Relaxed crystal structures

Mg3V2O7(OH)2 (P-3m1), relaxed in r2SCAN+U:
{"group": "P-3m1", "cell": {"a": 5.974, "c": 7.009}, "sites": [["Mg", "3e", 0.5, 0, 0], ["V", "2c", 0, 0, 0.2474], ["O", "1b", 0, 0, 0.5], ["O", "6i", 0.1553, 0.8447, 0.1677], ["O", "2d", "1/3", "2/3", 0.8625], ["H", "2d", "1/3", "2/3", 0.7259]]}

MgVO2 (P4/mmm), relaxed in r2SCAN+U:
{"group": "P4/mmm", "cell": {"a": 3.026, "c": 12.777}, "sites": [["V", "1a", 0, 0, 0], ["V", "2h", 0.5, 0.5, 0.169], ["Mg", "2g", 0, 0, 0.3363], ["Mg", "1d", 0.5, 0.5, 0.5], ["O", "1c", 0.5, 0.5, 0], ["O", "2g", 0, 0, 0.172], ["O", "2h", 0.5, 0.5, 0.3378], ["O", "1b", 0, 0, 0.5]]}

Mg5V6O10F2 (P4/mmm), relaxed in r2SCAN+U:
{"group": "P4/mmm", "cell": {"a": 4.253, "c": 12.864}, "sites": [["Mg", "1a", 0, 0, 0], ["F", "2f", 0, 0.5, 0], ["Mg", "4i", 0, 0.5, 0.1654], ["O", "2g", 0, 0, 0.1551], ["O", "2h", 0.5, 0.5, 0.1698], ["V", "2g", 0, 0, 0.331], ["V", "2h", 0.5, 0.5, 0.3326], ["O", "4i", 0, 0.5, 0.3287], ["V", "2e", 0, 0.5, 0.5], ["O", "1b", 0, 0, 0.5], ["O", "1d", 0.5, 0.5, 0.5]]}

MgVO2 (P4mm), relaxed in r2SCAN+U:
{"group": "P4mm", "cell": {"a": 3.025, "c": 42.599}, "sites": [["V", "1a", 0, 0, 0], ["Mg", "1b", 0.5, 0.5, 0.05], ["V", "1a", 0, 0, 0.1006], ["V", "1b", 0.5, 0.5, 0.1508], ["Mg", "1a", 0, 0, 0.201], ["Mg", "1b", 0.5, 0.5, 0.2504], ["V", "1a", 0, 0, 0.3006], ["V", "1b", 0.5, 0.5, 0.3513], ["V", "1a", 0, 0, 0.402], ["Mg", "1b", 0.5, 0.5, 0.4522], ["Mg", "1a", 0, 0, 0.5013], ["Mg", "1b", 0.5, 0.5, 0.5503], ["V", "1a", 0, 0, 0.6005], ["V", "1b", 0.5, 0.5, 0.6511], ["V", "1a", 0, 0, 0.7023], ["V", "1b", 0.5, 0.5, 0.7528], ["Mg", "1a", 0, 0, 0.803], ["Mg", "1b", 0.5, 0.5, 0.8522], ["Mg", "1a", 0, 0, 0.9009], ["Mg", "1b", 0.5, 0.5, 0.9502], ["O", "1b", 0.5, 0.5, 0], ["O", "1a", 0, 0, 0.0503], ["O", "1b", 0.5, 0.5, 0.0994], ["O", "1a", 0, 0, 0.152], ["O", "1b", 0.5, 0.5, 0.2015], ["O", "1a", 0, 0, 0.2499], ["O", "1b", 0.5, 0.5, 0.2997], ["O", "1a", 0, 0, 0.3513], ["O", "1b", 0.5, 0.5, 0.4029], ["O", "1a", 0, 0, 0.4526], ["O", "1b", 0.5, 0.5, 0.5012], ["O", "1a", 0, 0, 0.5499], ["O", "1b", 0.5, 0.5, 0.5996], ["O", "1a", 0, 0, 0.6514], ["O", "1b", 0.5, 0.5, 0.7019], ["O", "1a", 0, 0, 0.7538], ["O", "1b", 0.5, 0.5, 0.8035], ["O", "1a", 0, 0, 0.8521], ["O", "1b", 0.5, 0.5, 0.901], ["O", "1a", 0, 0, 0.9495]]}

VMoO5 (P4/n), relaxed in r2SCAN:
{"group": "P4/n", "origin": 2, "cell": {"a": 6.797, "c": 4.011}, "sites": [["V", "2c", 0.25, 0.25, 0.6635], ["Mo", "2b", 0.25, 0.75, 0.5], ["O", "2c", 0.25, 0.25, 0.2623], ["O", "8g", 0.7724, 0.465, 0.2544]]}

V2O5 (P4/nmm), relaxed in r2SCAN:
{"group": "P4/nmm", "origin": 2, "cell": {"a": 6.49, "c": 4.26}, "sites": [["V", "2a", 0.75, 0.25, 0], ["V", "2c", 0.25, 0.25, 0.1322], ["O", "2c", 0.25, 0.25, 0.7616], ["O", "8i", 0.25, 0.5328, 0.227]]}

VO(SO4) (P4), relaxed in r2SCAN+U:
{"group": "P4", "cell": {"a": 6.212, "c": 4.052}, "sites": [["V", "1a", 0, 0, 0.382], ["V", "1b", 0.5, 0.5, 0.7879], ["S", "2c", 0, 0.5, 0.4999], ["O", "1a", 0, 0, 0.7746], ["O", "1b", 0.5, 0.5, 0.1814], ["O", "4d", 0.0487, 0.687, 0.288], ["O", "4d", 0.4488, 0.8133, 0.7093]]}
